Relaxed crystal structures

Cu3O4 (P-1), relaxed in r2SCAN+U+rVV10:
{"group": "P-1", "cell": {"a": 8.024, "b": 5.547, "c": 2.721, "alpha": 89.23, "beta": 103.8, "gamma": 47.16}, "sites": [["Cu", "1a", 0, 0, 0], ["Cu", "1f", 0.5, 0, 0.5], ["Cu", "1g", 0, 0.5, 0.5], ["O", "2i", 0.3141, 0.0621, -0.1326], ["O", "2i", -0.1274, 0.3072, 0.403]]}

Lu2Cu2O5 (Pna21), relaxed in r2SCAN+U+rVV10:
{"group": "Pna2_1", "cell": {"a": 10.654, "b": 3.382, "c": 12.321}, "sites": [["Lu", "4a", 0.2082, 0.2131, 0], ["Lu", "4a", 0.0421, 0.2128, 0.3301], ["Cu", "4a", 0.9893, 0.6543, 0.1127], ["Cu", "4a", 0.2613, 0.6493, 0.2167], ["O", "4a", 0.1743, 0.7145, 0.3567], ["O", "4a", 0.3225, 0.7091, 0.0655], ["O", "4a", 0.1248, 0.3098, 0.1649], ["O", "4a", 0.4282, 0.7856, 0.2634], ["O", "4a", 0.424, 0.2203, 0.4724]]}

LuCuO2 (R-3m), relaxed in r2SCAN+U+rVV10:
{"group": "R-3m", "cell": {"a": 3.404, "c": 17.175}, "sites": [["Cu", "3a", 0, 0, 0], ["Lu", "3b", 0, 0, 0.5], ["O", "6c", 0, 0, 0.1064]]}

LuCu3O6 (C2/m), relaxed in r2SCAN+U+rVV10:
{"group": "C2/m", "cell": {"a": 11.483, "b": 6.564, "c": 3.529, "beta": 124.06}, "sites": [["Lu", "2a", 0, 0, 0], ["Cu", "2b", 0, 0.5, 0], ["Cu", "4e", 0.25, 0.25, 0], ["O", "4i", -0.1565, 0, 0.2237], ["O", "8j", 0.1218, 0.2949, 0.1409]]}

Cu5O4(O2) (P-1), relaxed in r2SCAN+U+rVV10:
{"group": "P-1", "cell": {"a": 2.914, "b": 5.184, "c": 7.426, "alpha": 79.43, "beta": 84.98, "gamma": 101.34}, "sites": [["Cu", "1a", 0, 0, 0], ["Cu", "2i", 0.5859, 0.4141, 0.1849], ["Cu", "2i", 0.1806, 0.8617, 0.3774], ["O", "2i", 0.4144, 0.7296, 0.0425], ["O", "2i", 0.7847, 0.1143, 0.3194], ["O", "2i", 0.5632, 0.5886, 0.4093]]}

CuO (P21/c), relaxed in r2SCAN+U+rVV10:
{"group": "P2_1/c", "cell": {"a": 2.888, "b": 26.005, "c": 5.437, "beta": 91.67}, "sites": [["Cu", "2a", 0, 0, 0], ["Cu", "2d", 0.5, 0, 0.5], ["Cu", "4e", 0.0752, 0.1974, 0.8909], ["Cu", "4e", 0.2237, 0.5993, 0.3006], ["Cu", "4e", 0.2713, 0.1, 0.6974], ["Cu", "4e", 0.3931, 0.7019, 0.1131], ["O", "4e", 0.0128, 0.5328, 0.1815], ["O", "4e", 0.2147, 0.5667, 0.6215], ["O", "4e", 0.243, 0.6333, 0.9831], ["O", "4e", 0.4134, 0.6657, 0.4232], ["O", "4e", 0.4361, 0.7318, 0.7855]]}

Cu13O12(O2) (P-1), relaxed in r2SCAN+U+rVV10:
{"group": "P-1", "cell": {"a": 2.9, "b": 5.14, "c": 18.358, "alpha": 89, "beta": 87.22, "gamma": 99.24}, "sites": [["Cu", "1a", 0, 0, 0], ["Cu", "2i", 0.5993, 0.4701, 0.0754], ["Cu", "2i", 0.1995, 0.9393, 0.1511], ["Cu", "2i", 0.803, 0.4071, 0.2257], ["Cu", "2i", 0.4098, 0.8726, 0.3023], ["Cu", "2i", 0.0224, 0.3347, 0.3745], ["Cu", "2i", 0.6548, 0.8302, 0.4516], ["O", "2i", 0.4312, 0.7444, 0.0109], ["O", "2i", 0.6309, 0.6833, 0.1623], ["O", "2i", 0.7683, 0.1947, 0.1392], ["O", "2i", 0.8407, 0.6143, 0.3146], ["O", "2i", 0.9795, 0.1273, 0.2867], ["O", "2i", 0.2375, 0.0658, 0.4288], ["O", "2i", 0.0505, 0.5652, 0.4642]]}
